Relaxed crystal structures

Pu3Si (Pm-3m), relaxed in r2SCAN:
{"group": "Pm-3m", "cell": {"a": 4.565}, "sites": [["Si", "1a", 0, 0, 0], ["Pu", "3c", 0, 0.5, 0.5]]}
